Relaxed structures from a DFT study of these cases:
- interstitial F in TaSi2 (P6222)
- a neutral Si vacancy in TaSi2 (P6222)
- F trapped at a vacancy of Si in TaSi2 (P6222)
- a neutral Ta vacancy in TaSi2 (P6222)
- F trapped at a vacancy of Ta in TaSi2 (P6222)
- F migration by the interstitial mechanism in TaSi2 (P6222)

They can include metastable forms, forms that only their symmetry keeps from distorting, and reference structures, such as a clean host or a free molecule. Many lattices were held, and may come from another functional. Learned potentials proposed many of the starting structures, and made any amorphous part.

A perfect crystal (TaSi2), loosely relaxed in r2SCAN+rVV10 with the lattice free:
{"group": "P6_222", "cell": {"a": 4.775, "c": 6.553}, "sites": [["Si", "6j", 0.1583, 0.3167, 0.5], ["Ta", "3d", 0, 0.5, "1/6"]]}

A supercell (1 F, 108 Si and 54 Ta atoms), relaxed in r2SCAN:
163
Lattice="0 0 13.1182 14.3445 0 0 -7.1723 12.4227 0" pbc="T T T"
Si 1.13 0.657 1.075
Si 5.937 0.658 1.08
Si 10.706 0.659 1.086
Ta 3.566 2.061 1.113
Ta 8.377 2.074 1.087
Ta 13.144 2.071 1.091
Si 1.221 3.498 1.079
Si 6.035 3.485 1.094
Si 10.819 3.489 1.089
Si -1.265 4.8 1.088
Si 3.514 4.795 1.098
Si 8.303 4.796 1.09
Ta 1.193 6.22 1.089
Ta 5.97 6.206 1.091
Ta 10.754 6.212 1.091
Si -1.133 7.632 1.093
Si 3.65 7.63 1.092
Si 8.434 7.625 1.092
Si -3.642 8.927 1.088
Si 1.141 8.938 1.092
Si 5.913 8.931 1.089
Ta -5.969 10.35 1.089
Ta -1.178 10.355 1.095
Ta 3.596 10.355 1.09
Si -3.512 11.752 1.062
Si 1.277 11.767 1.08
Si 6.033 11.768 1.076
Ta -4.811 12.302 3.145
Si 4.897 1.324 3.21
Si 2.335 2.978 3.223
Ta 11.954 0 3.271
Si 0.016 1.303 3.273
Si 9.577 1.313 3.269
Si 7.181 2.838 3.268
Si 11.948 2.836 3.271
Ta 4.776 4.148 3.288
Ta 9.563 4.143 3.277
Ta -0.023 4.171 3.287
Si -2.401 5.463 3.28
Si 2.384 5.485 3.284
Si 7.167 5.455 3.281
Si -0.002 6.978 3.28
Si 4.784 6.966 3.281
Si 9.56 6.962 3.276
Ta -2.387 8.28 3.284
Ta 2.394 8.281 3.281
Ta 7.169 8.265 3.276
Si -4.781 9.564 3.274
Si 0.01 9.581 3.277
Si 4.782 9.58 3.277
Si -2.376 11.135 3.287
Si 2.404 11.114 3.276
Si 7.132 11.084 3.255
Ta 0.035 12.418 3.256
F 2.798 1.065 4.851
Si -6.101 11.671 5.438
Si -1.108 11.65 5.417
Si 8.45 0.653 5.461
Si 13.197 0.66 5.458
Ta 6.003 2.069 5.457
Ta 10.756 2.075 5.462
Ta 1.087 2.177 5.496
Si -1.304 3.521 5.461
Si 3.511 3.536 5.51
Si 8.319 3.491 5.467
Si 1.228 4.838 5.48
Si 6.037 4.799 5.47
Si 10.804 4.807 5.467
Ta -1.208 6.226 5.465
Ta 3.584 6.221 5.473
Ta 8.367 6.21 5.468
Si -3.648 7.622 5.464
Si 1.136 7.631 5.473
Si 5.915 7.626 5.469
Si -1.126 8.927 5.473
Si 3.646 8.935 5.47
Si 8.427 8.929 5.468
Ta -3.57 10.346 5.467
Ta 1.224 10.341 5.468
Ta 5.965 10.352 5.467
Si 3.54 11.769 5.463
Si 4.08 0.468 5.827
Si 1.179 0.668 7.629
Si 10.704 0.659 7.647
Ta -1.175 2.086 7.63
Ta 8.365 2.067 7.647
Si 10.821 3.492 7.649
Si 5.964 0.674 7.685
Ta 3.611 2.109 7.729
Si 1.264 3.521 7.675
Si 6.037 3.493 7.656
Si -1.26 4.816 7.659
Si 3.535 4.824 7.67
Si 8.307 4.797 7.657
Ta 1.203 6.231 7.667
Ta 5.981 6.215 7.658
Ta 10.753 6.213 7.654
Si -1.131 7.629 7.659
Si 3.653 7.635 7.657
Si 8.423 7.624 7.653
Si -3.649 8.922 7.657
Si 1.136 8.941 7.658
Si 5.919 8.939 7.655
Ta -1.188 10.35 7.668
Ta 8.357 10.34 7.668
Ta 3.597 10.357 7.653
Si 1.277 11.764 7.657
Si 6.046 11.775 7.652
Si -3.578 11.656 7.758
Ta 11.957 0.006 9.833
Si 0.01 1.314 9.824
Si 9.568 1.31 9.834
Si 7.177 2.834 9.841
Si 11.958 2.832 9.833
Ta 4.782 4.137 9.846
Ta 9.565 4.139 9.838
Ta -0.004 4.154 9.843
Si 7.172 5.447 9.842
Si -2.394 5.455 9.841
Si 2.394 5.458 9.849
Si 0 6.977 9.846
Si 4.784 6.978 9.845
Si 9.562 6.971 9.842
Ta -2.389 8.282 9.844
Ta 2.393 8.283 9.842
Ta 7.174 8.282 9.84
Si -4.786 9.58 9.849
Si 0.005 9.586 9.843
Si 4.784 9.591 9.839
Si 2.401 11.111 9.84
Si 7.173 11.125 9.84
Ta 0.013 12.408 9.846
Ta 2.388 0.012 9.861
Si 4.793 1.296 9.859
Si 2.378 2.844 9.864
Si -2.371 11.109 9.866
Si 3.648 0.661 12.036
Si 8.437 0.659 12.021
Si 13.211 0.661 12.016
Ta 1.191 2.073 12.025
Ta 5.981 2.073 12.027
Ta 10.76 2.075 12.02
Si -1.26 3.488 12.023
Si 3.528 3.483 12.036
Si 8.308 3.489 12.023
Si 1.256 4.805 12.023
Si 6.034 4.798 12.029
Si 10.818 4.799 12.023
Ta -1.197 6.215 12.024
Ta 3.589 6.211 12.031
Ta 8.364 6.213 12.024
Si -3.645 7.625 12.026
Si 1.136 7.631 12.025
Si 5.923 7.626 12.028
Si -1.134 8.937 12.03
Si 3.65 8.937 12.024
Si 8.421 8.934 12.025
Ta -3.584 10.344 12.022
Ta 1.199 10.354 12.024
Ta 5.973 10.35 12.019
Si -6.043 11.761 12.027
Si -1.246 11.765 12.032
Si 3.532 11.77 12.021

A supercell (1 F, 108 Si and 54 Ta atoms), relaxed in r2SCAN:
163
Lattice="0 0 13.1182 14.3445 0 0 -7.1723 12.4227 0" pbc="T T T"
Si 0.708 3.691 0.807
Ta 3.727 2.02 1.029
Si 1.121 0.599 1.058
Si 5.958 0.624 1.098
Si 10.685 0.65 1.093
Ta 8.369 2.069 1.097
Ta 13.102 2.059 1.093
Si 6.062 3.486 1.102
Si 10.78 3.479 1.092
Si 8.309 4.799 1.094
Si -1.398 4.855 1.144
Si 3.647 4.891 1.087
Ta 1.194 6.215 1.092
Ta 5.986 6.218 1.093
Ta 10.724 6.217 1.089
Si -1.142 7.636 1.085
Si 3.649 7.633 1.089
Si 8.419 7.632 1.09
Si -3.654 8.937 1.09
Si 1.136 8.943 1.096
Si 5.919 8.94 1.092
Ta -1.187 10.343 1.093
Ta 8.356 10.344 1.089
Ta 3.588 10.354 1.091
Si -3.509 11.768 1.086
Si 1.262 11.76 1.094
Si 6.031 11.762 1.091
F 1.986 2.939 1.819
Si 0.005 1.314 3.268
Si 4.802 1.289 3.284
Si 9.562 1.303 3.289
Si 7.185 2.823 3.294
Si 11.941 2.834 3.296
Ta 4.792 4.128 3.291
Ta 9.553 4.145 3.288
Ta -0.08 4.208 3.329
Si 2.388 5.407 3.26
Si -2.434 5.472 3.309
Si 7.179 5.452 3.281
Si -0.003 6.981 3.277
Si 4.783 6.982 3.279
Si 9.553 6.985 3.284
Ta -2.394 8.288 3.281
Ta 2.394 8.278 3.277
Ta 7.173 8.293 3.282
Si -4.779 9.601 3.278
Si 0.002 9.591 3.283
Si 4.78 9.597 3.279
Si -2.382 11.098 3.282
Si 2.397 11.104 3.282
Si 7.18 11.119 3.281
Ta -4.763 12.415 3.282
Ta 0.015 12.406 3.292
Ta 4.782 12.418 3.281
Si 2.583 2.791 3.573
Si 3.657 0.652 5.487
Si 8.43 0.653 5.474
Si 13.21 0.654 5.461
Ta 1.183 2.078 5.49
Ta 5.989 2.063 5.48
Ta 10.752 2.069 5.476
Si -1.275 3.481 5.481
Si 8.312 3.483 5.474
Si 1.258 4.795 5.474
Si 6.054 4.795 5.476
Si 10.808 4.795 5.482
Ta -1.188 6.199 5.463
Ta 3.59 6.205 5.461
Ta 8.371 6.21 5.47
Si -3.65 7.63 5.47
Si 1.14 7.626 5.463
Si 5.919 7.625 5.466
Si -1.131 8.929 5.466
Si 3.648 8.937 5.464
Si 8.429 8.939 5.467
Ta 1.196 10.349 5.466
Ta -3.582 10.352 5.468
Ta 5.979 10.353 5.462
Si -6.034 11.779 5.469
Si -1.248 11.762 5.472
Si 3.527 11.767 5.468
Si 3.608 3.516 5.583
Ta 1.194 6.218 7.646
Si 3.652 7.632 7.645
Si 1.136 8.933 7.649
Si 5.919 8.94 7.649
Ta -1.197 10.345 7.65
Ta -5.975 10.354 7.647
Si 6.038 11.769 7.647
Si 5.916 0.647 7.659
Si 10.694 0.649 7.653
Si 1.135 0.651 7.662
Ta 3.593 2.06 7.681
Ta 8.365 2.068 7.657
Ta 13.149 2.067 7.651
Si 1.261 3.491 7.66
Si 6.046 3.484 7.67
Si 10.816 3.486 7.658
Si -1.259 4.797 7.653
Si 3.532 4.819 7.678
Si 8.307 4.794 7.658
Ta 5.981 6.212 7.654
Ta 10.753 6.213 7.657
Si -1.139 7.624 7.654
Si 8.428 7.63 7.652
Si -3.646 8.935 7.652
Ta 3.588 10.351 7.65
Si -3.523 11.76 7.657
Si 1.259 11.764 7.655
Si -0.003 1.304 9.832
Si 4.786 1.306 9.85
Si 9.56 1.303 9.842
Si 2.393 2.842 9.841
Si 7.168 2.82 9.846
Si 11.945 2.821 9.827
Ta 9.557 4.133 9.844
Ta -0.005 4.152 9.832
Si -2.396 5.448 9.839
Si 7.171 5.448 9.842
Si 2.404 5.471 9.807
Si -0.004 6.973 9.833
Si 4.79 6.983 9.834
Si 9.56 6.974 9.837
Ta -2.39 8.279 9.84
Ta 2.393 8.28 9.837
Ta 7.173 8.282 9.836
Si -4.782 9.589 9.836
Si 0 9.588 9.835
Si 4.782 9.592 9.834
Si -2.387 11.109 9.837
Si 2.392 11.108 9.837
Si 7.169 11.111 9.832
Ta -4.78 12.417 9.836
Ta 0.006 12.414 9.839
Ta 4.779 12.419 9.836
Ta 4.778 4.141 9.853
Si 1.304 4.848 11.944
Si 3.653 0.632 12.007
Si 8.43 0.649 12.028
Si 13.209 0.647 12.019
Ta 1.174 2.055 11.977
Ta 5.959 2.071 12.047
Ta 10.754 2.071 12.022
Si -1.287 3.485 11.992
Si 3.492 3.493 12.05
Si 8.301 3.484 12.029
Si 6.044 4.799 12.024
Si 10.803 4.803 12.022
Ta -1.203 6.21 12.022
Ta 3.587 6.228 12.005
Ta 8.369 6.211 12.022
Si -3.647 7.628 12.022
Si 1.125 7.637 12.023
Si 5.92 7.629 12.022
Si -1.137 8.936 12.024
Si 3.65 8.941 12.022
Si 8.429 8.935 12.02
Ta -3.583 10.347 12.019
Ta 1.195 10.349 12.023
Ta 5.976 10.347 12.022
Si -6.044 11.751 12.01
Si -1.247 11.754 12.018
Si 3.524 11.765 12.021

A supercell (107 Si and 54 Ta atoms), relaxed in r2SCAN:
161
Lattice="0 0 13.1182 14.3445 0 0 -7.1723 12.4227 0" pbc="T T T"
Si 5.902 0.64 1.095
Si 10.712 0.653 1.088
Ta 3.651 2.108 1.093
Ta 8.368 2.069 1.093
Ta 13.12 2.1 1.093
Si 1.244 3.339 1.106
Si 6.041 3.487 1.093
Si 10.835 3.485 1.099
Si -1.239 4.794 1.089
Si 3.506 4.792 1.091
Si 8.311 4.799 1.093
Ta -3.582 6.214 1.092
Ta 1.193 6.205 1.093
Ta 5.976 6.212 1.092
Si -1.132 7.628 1.093
Si 3.648 7.629 1.095
Si 8.434 7.64 1.086
Si 1.129 8.934 1.092
Si -3.641 8.953 1.096
Si 5.922 8.951 1.097
Ta 8.377 10.312 1.091
Ta -1.204 10.353 1.091
Ta 3.598 10.359 1.092
Si -3.658 11.83 1.079
Si 1.26 11.767 1.091
Si 6.126 11.82 1.093
Si 0.055 1.284 3.196
Si 7.192 11.153 3.24
Si 4.783 1.3 3.286
Si 9.567 1.307 3.279
Si 2.369 2.762 3.258
Si 7.176 2.828 3.283
Si 11.966 2.82 3.293
Ta 0.001 4.143 3.281
Ta 4.778 4.134 3.274
Ta 9.563 4.141 3.281
Si -2.387 5.447 3.278
Si 2.388 5.436 3.278
Si 7.173 5.451 3.279
Si 0.001 6.97 3.283
Si 4.781 6.97 3.278
Si 9.562 6.971 3.278
Ta -2.389 8.274 3.281
Ta 2.388 8.276 3.28
Ta 7.172 8.285 3.281
Si -4.781 9.59 3.286
Si -0.004 9.591 3.278
Si 4.786 9.594 3.275
Si -2.407 11.127 3.258
Si 2.392 11.113 3.281
Ta -4.778 12.405 3.326
Ta 0.006 12.42 3.282
Ta 4.774 12.414 3.28
Si 13.226 0.672 5.431
Si 3.635 0.659 5.468
Si 8.427 0.657 5.467
Ta 1.19 2.074 5.476
Ta 5.979 2.069 5.467
Ta 10.758 2.068 5.469
Si -1.249 3.482 5.465
Si 3.515 3.48 5.455
Si 8.309 3.483 5.467
Si 1.256 4.795 5.465
Si 6.031 4.793 5.464
Si 10.818 4.795 5.466
Ta -1.198 6.214 5.469
Ta 3.585 6.212 5.465
Ta 8.368 6.211 5.468
Si -3.648 7.626 5.465
Si 1.135 7.628 5.466
Si 5.917 7.627 5.465
Si -1.139 8.94 5.467
Si 3.646 8.939 5.463
Si 8.422 8.942 5.466
Ta -3.588 10.36 5.462
Ta 1.191 10.354 5.466
Ta 5.975 10.356 5.457
Si -6.046 11.769 5.471
Si -1.259 11.763 5.463
Si 3.531 11.765 5.468
Ta 13.146 2.07 7.647
Si -1.254 4.793 7.65
Si 3.524 4.794 7.649
Ta 1.196 6.213 7.649
Ta 5.977 6.213 7.648
Si 5.915 8.944 7.648
Si -3.525 11.769 7.649
Si 1.127 0.651 7.651
Si 5.913 0.656 7.654
Si 10.703 0.652 7.656
Ta 3.586 2.071 7.651
Ta 8.368 2.07 7.654
Si 1.258 3.487 7.654
Si 6.035 3.484 7.652
Si 10.822 3.486 7.653
Si 8.304 4.794 7.652
Ta -3.585 6.213 7.651
Si -1.133 7.627 7.652
Si 3.648 7.628 7.65
Si 8.43 7.629 7.65
Si -3.649 8.941 7.653
Si 1.133 8.937 7.652
Ta -1.195 10.352 7.654
Ta 3.585 10.352 7.652
Ta 8.365 10.351 7.655
Si 1.258 11.768 7.653
Si 6.037 11.768 7.651
Ta 7.172 -0.001 9.84
Si -0.003 1.3 9.833
Si 4.771 1.302 9.85
Si 9.564 1.307 9.839
Si 2.388 2.824 9.836
Si 7.167 2.83 9.841
Si 11.954 2.825 9.838
Ta 0.006 4.135 9.842
Ta 4.782 4.144 9.839
Ta 9.563 4.141 9.838
Si -2.392 5.447 9.84
Si 2.385 5.449 9.842
Si 7.171 5.452 9.838
Si 0 6.97 9.838
Si 4.782 6.972 9.838
Si 9.562 6.975 9.839
Ta -2.391 8.28 9.836
Ta 2.389 8.278 9.838
Ta 7.169 8.283 9.835
Si -4.781 9.597 9.84
Si 0.001 9.589 9.839
Si 4.782 9.596 9.837
Si -2.392 11.118 9.84
Si 2.391 11.114 9.842
Ta -4.782 12.418 9.829
Ta 4.783 12.421 9.847
Si 7.194 11.122 9.874
Si 3.572 0.674 12.047
Si 8.424 0.657 12.027
Ta 1.18 2.083 11.977
Ta 5.968 2.071 12.031
Ta 10.76 2.07 12.023
Si -1.255 3.485 12.018
Si 3.519 3.491 12.019
Si 8.309 3.484 12.025
Si 1.257 4.778 12.045
Si 6.033 4.803 12.021
Si 10.815 4.797 12.026
Ta -1.201 6.216 12.024
Ta 3.586 6.219 12.023
Ta 8.368 6.211 12.024
Si -3.646 7.63 12.025
Si 1.134 7.622 12.026
Si 5.918 7.63 12.025
Si -1.138 8.94 12.021
Si 3.646 8.939 12.023
Si 8.422 8.955 12.012
Ta 5.967 10.35 12.026
Ta -3.583 10.353 12.024
Ta 1.189 10.353 12.025
Si -1.268 11.77 12.026
Si 3.531 11.767 12.028
Si 13.253 0.654 12.064
Si -6.031 11.828 12.109

A supercell (1 F, 107 Si and 54 Ta atoms), relaxed in r2SCAN:
162
Lattice="0 0 13.1182 14.3445 0 0 -7.1723 12.4227 0" pbc="T T T"
F 1.231 0.204 0.233
Si 5.928 0.649 1.098
Si 10.69 0.659 1.095
Ta 3.679 2.12 1.091
Ta 8.368 2.073 1.093
Ta 13.096 2.103 1.097
Si 1.249 3.373 1.128
Si 6.049 3.495 1.093
Si 10.833 3.486 1.103
Si -1.242 4.795 1.095
Si 3.517 4.8 1.094
Si 8.313 4.8 1.095
Ta -3.587 6.218 1.094
Ta 1.196 6.201 1.093
Ta 5.978 6.218 1.092
Si -1.131 7.628 1.096
Si 3.645 7.625 1.097
Si 8.436 7.629 1.096
Si -3.646 8.947 1.097
Si 1.131 8.93 1.095
Si 5.912 8.935 1.092
Ta 8.365 10.326 1.109
Ta -1.194 10.357 1.094
Ta 3.591 10.358 1.093
Si -3.547 11.817 1.108
Si 1.257 11.764 1.094
Si 5.964 11.761 1.113
Si 0.049 1.292 3.197
Si 7.181 11.169 3.247
Ta 11.933 0.007 3.295
Si 4.794 1.3 3.289
Si 9.556 1.312 3.286
Si 2.377 2.761 3.258
Si 7.177 2.831 3.287
Si 11.958 2.827 3.302
Ta 0 4.141 3.287
Ta 4.781 4.135 3.275
Ta 9.562 4.146 3.282
Si 2.389 5.438 3.282
Si -2.389 5.452 3.282
Si 7.173 5.452 3.279
Si 0.001 6.968 3.284
Si 4.782 6.97 3.278
Si 9.563 6.97 3.286
Ta -2.392 8.277 3.282
Ta 2.388 8.272 3.283
Ta 7.177 8.302 3.265
Si -4.775 9.596 3.283
Si 0.001 9.587 3.281
Si 4.778 9.59 3.28
Si -2.385 11.118 3.277
Si 2.392 11.114 3.284
Ta -4.762 12.399 3.326
Ta 0.012 12.416 3.287
Si 13.228 0.682 5.429
Si 3.639 0.661 5.466
Si 8.426 0.657 5.473
Ta 1.191 2.073 5.471
Ta 5.981 2.07 5.471
Ta 10.755 2.07 5.473
Si -1.252 3.484 5.472
Si 3.519 3.48 5.457
Si 8.308 3.486 5.469
Si 1.258 4.793 5.47
Si 6.033 4.795 5.466
Si 10.819 4.796 5.469
Ta -1.197 6.213 5.472
Ta 3.587 6.213 5.467
Ta 8.368 6.21 5.467
Si -3.647 7.627 5.467
Si 1.136 7.626 5.47
Si 5.923 7.627 5.463
Si -1.137 8.938 5.47
Si 3.646 8.937 5.466
Si 8.426 8.941 5.458
Ta -3.587 10.363 5.461
Ta 1.192 10.353 5.469
Ta 5.975 10.356 5.455
Si -6.045 11.776 5.465
Si -1.254 11.766 5.47
Si 3.523 11.765 5.474
Si 1.129 0.653 7.647
Si 8.43 7.629 7.648
Si -3.644 8.941 7.648
Si 5.914 8.937 7.642
Ta 8.366 10.345 7.635
Si -3.523 11.768 7.647
Si 6.017 11.783 7.62
Si 5.914 0.653 7.655
Si 10.694 0.655 7.656
Ta -1.197 2.072 7.655
Ta 3.585 2.07 7.655
Ta 8.366 2.071 7.656
Si 1.255 3.481 7.66
Si 6.037 3.488 7.654
Si 10.821 3.489 7.657
Si -1.251 4.794 7.655
Si 3.521 4.793 7.653
Si 8.304 4.797 7.654
Ta -3.58 6.214 7.654
Ta 1.194 6.209 7.654
Ta 5.978 6.214 7.651
Si -1.134 7.627 7.654
Si 3.648 7.627 7.652
Si 1.134 8.936 7.655
Ta -1.195 10.35 7.658
Ta 3.585 10.351 7.653
Si 1.255 11.768 7.655
Ta 2.389 0.004 9.834
Si -0.002 1.291 9.848
Si 4.787 1.311 9.843
Si 9.561 1.31 9.841
Si 7.172 2.834 9.841
Si 11.951 2.831 9.841
Ta 4.778 4.14 9.839
Ta 9.562 4.145 9.84
Si -2.391 5.448 9.842
Si 2.382 5.449 9.843
Si 7.169 5.454 9.838
Si -0.001 6.97 9.842
Si 4.778 6.968 9.837
Si 9.562 6.971 9.837
Ta -2.394 8.284 9.837
Ta 2.39 8.279 9.842
Ta 7.171 8.282 9.833
Si -4.781 9.591 9.828
Si -0.001 9.588 9.841
Si 4.78 9.587 9.838
Si -2.396 11.118 9.842
Si 2.389 11.112 9.842
Si 7.131 11.099 9.764
Ta 0 12.421 9.842
Ta 4.778 12.419 9.839
Si 2.386 2.814 9.853
Ta 0 4.121 9.852
Si -6.03 11.595 11.863
Si 3.663 0.68 12.03
Si 8.424 0.657 12.028
Si 13.168 0.683 12.039
Ta 1.187 2.065 12.038
Ta 5.985 2.074 12.032
Ta 10.758 2.069 12.026
Si -1.266 3.497 12.029
Si 3.528 3.498 12.027
Si 8.31 3.489 12.026
Si 1.254 4.763 12.046
Si 6.036 4.803 12.022
Si 10.816 4.797 12.028
Ta -1.198 6.213 12.026
Ta 3.579 6.217 12.025
Ta 8.373 6.211 12.025
Si -3.633 7.62 12.023
Si 1.133 7.62 12.028
Si 5.914 7.621 12.017
Si -1.136 8.936 12.026
Si 3.642 8.935 12.029
Si 8.436 8.909 12.028
Ta 1.188 10.349 12.025
Ta -3.589 10.354 12.032
Ta 6.002 10.358 12.032
Si -1.252 11.765 12.028
Si 3.517 11.768 12.025

A supercell (1 F, 107 Si and 54 Ta atoms), relaxed in r2SCAN:
162
Lattice="0 0 13.1182 14.3445 0 0 -7.1723 12.4227 0" pbc="T T T"
F 1.631 1.032 0.788
Si 5.901 0.656 1.095
Si 10.713 0.654 1.095
Ta 3.543 2.044 1.073
Ta 8.37 2.069 1.099
Ta 13.116 2.119 1.112
Si 6.061 3.498 1.092
Si 10.836 3.485 1.106
Si 1.202 3.561 1.093
Si -1.257 4.808 1.095
Si 3.524 4.782 1.097
Si 8.306 4.797 1.095
Ta -3.588 6.213 1.093
Ta 1.203 6.222 1.091
Ta 5.974 6.21 1.086
Si -1.131 7.631 1.092
Si 3.649 7.63 1.092
Si 8.435 7.642 1.087
Si -3.637 8.942 1.094
Si 1.136 8.943 1.093
Si 5.924 8.948 1.09
Ta 8.387 10.31 1.083
Ta -1.194 10.355 1.092
Ta 3.601 10.361 1.091
Si -3.551 11.728 1.107
Si 1.262 11.767 1.094
Si 6.106 11.805 1.097
Si 7.191 11.148 3.233
Ta 7.174 0.006 3.28
Si 0.011 1.306 3.264
Si 4.771 1.305 3.274
Si 9.566 1.308 3.284
Si 2.357 2.795 3.27
Si 7.17 2.828 3.282
Si 11.95 2.824 3.306
Ta 4.776 4.133 3.273
Ta 9.557 4.142 3.281
Ta -0.017 4.151 3.299
Si 2.384 5.443 3.28
Si -2.396 5.454 3.285
Si 7.165 5.455 3.279
Si -0.001 6.97 3.283
Si 4.78 6.965 3.276
Si 9.557 6.965 3.279
Ta -2.389 8.264 3.284
Ta 2.388 8.276 3.281
Ta 7.168 8.281 3.278
Si -4.781 9.57 3.281
Si -0.004 9.585 3.279
Si 4.784 9.588 3.275
Si -2.382 11.112 3.278
Si 2.39 11.112 3.28
Ta -4.772 12.388 3.322
Ta 4.772 12.411 3.287
Si 13.213 0.673 5.445
Si 3.629 0.667 5.462
Si 8.424 0.655 5.468
Ta 1.184 2.079 5.49
Ta 5.975 2.065 5.463
Ta 10.75 2.069 5.479
Si -1.26 3.483 5.48
Si 3.514 3.474 5.457
Si 8.306 3.483 5.468
Si 1.25 4.796 5.476
Si 6.029 4.791 5.464
Si 10.812 4.795 5.47
Ta -1.201 6.215 5.471
Ta 3.583 6.208 5.465
Ta 8.364 6.209 5.468
Si -3.654 7.626 5.464
Si 1.133 7.629 5.467
Si 5.915 7.626 5.465
Si -1.139 8.939 5.466
Si 3.643 8.937 5.463
Si 8.418 8.941 5.463
Ta -3.598 10.365 5.452
Ta 1.188 10.354 5.466
Ta 5.973 10.357 5.457
Si -6.043 11.774 5.47
Si -1.257 11.765 5.465
Si 3.524 11.765 5.469
Si 5.916 0.653 7.65
Si 3.524 4.788 7.648
Ta 5.976 6.209 7.649
Si 3.647 7.625 7.65
Si 8.431 7.628 7.647
Si -3.646 8.942 7.648
Si 5.913 8.941 7.645
Si -3.522 11.768 7.645
Si 6.029 11.769 7.648
Si 1.128 0.649 7.661
Si 10.703 0.65 7.662
Ta -1.196 2.07 7.661
Ta 3.582 2.068 7.658
Ta 8.368 2.069 7.653
Si 1.256 3.488 7.663
Si 6.036 3.483 7.651
Si 10.822 3.487 7.659
Si -1.258 4.797 7.655
Si 8.304 4.793 7.653
Ta -3.584 6.214 7.651
Ta 1.194 6.212 7.653
Si -1.135 7.629 7.65
Si 1.135 8.936 7.651
Ta 8.367 10.35 7.652
Ta -1.192 10.351 7.652
Ta 3.588 10.351 7.652
Si 1.26 11.766 7.652
Si 4.79 1.313 9.837
Si 9.566 1.308 9.842
Si 7.173 2.832 9.84
Si 11.955 2.829 9.848
Ta -0.006 4.135 9.844
Ta 4.776 4.138 9.841
Ta 9.561 4.141 9.84
Si -2.395 5.448 9.84
Si 2.391 5.448 9.836
Si 7.17 5.449 9.838
Si -0.003 6.972 9.838
Si 4.778 6.966 9.84
Si 9.561 6.967 9.836
Ta -2.392 8.28 9.836
Ta 2.388 8.272 9.838
Ta 7.167 8.269 9.828
Si -4.785 9.585 9.831
Si 0.005 9.587 9.836
Si 4.774 9.58 9.837
Si -2.385 11.112 9.832
Si 2.395 11.111 9.842
Si 7.17 11.096 9.842
Ta -4.774 12.415 9.838
Ta 0.005 12.42 9.838
Ta 11.963 -0.001 9.855
Si 0.009 1.316 9.855
Si 2.386 2.817 9.858
Si 3.71 0.63 11.994
Si 8.429 0.658 12.028
Ta 1.197 2.065 12.05
Ta 5.991 2.069 12.029
Ta 10.764 2.069 12.029
Si -1.266 3.495 12.028
Si 3.527 3.478 12.029
Si 8.313 3.481 12.027
Si 1.251 4.807 12.016
Si 6.036 4.793 12.023
Si 10.814 4.796 12.028
Ta -1.208 6.221 12.022
Ta 3.587 6.205 12.028
Ta 8.369 6.206 12.025
Si -3.644 7.623 12.022
Si 1.129 7.628 12.022
Si 5.918 7.626 12.023
Si -1.137 8.939 12.022
Si 3.644 8.935 12.021
Si 8.423 8.929 12.006
Ta -3.578 10.339 12.009
Ta 5.954 10.344 12.016
Ta 1.192 10.353 12.022
Si -6.051 11.673 11.976
Si -1.243 11.757 12.023
Si 3.526 11.769 12.028
Si 13.244 0.652 12.079
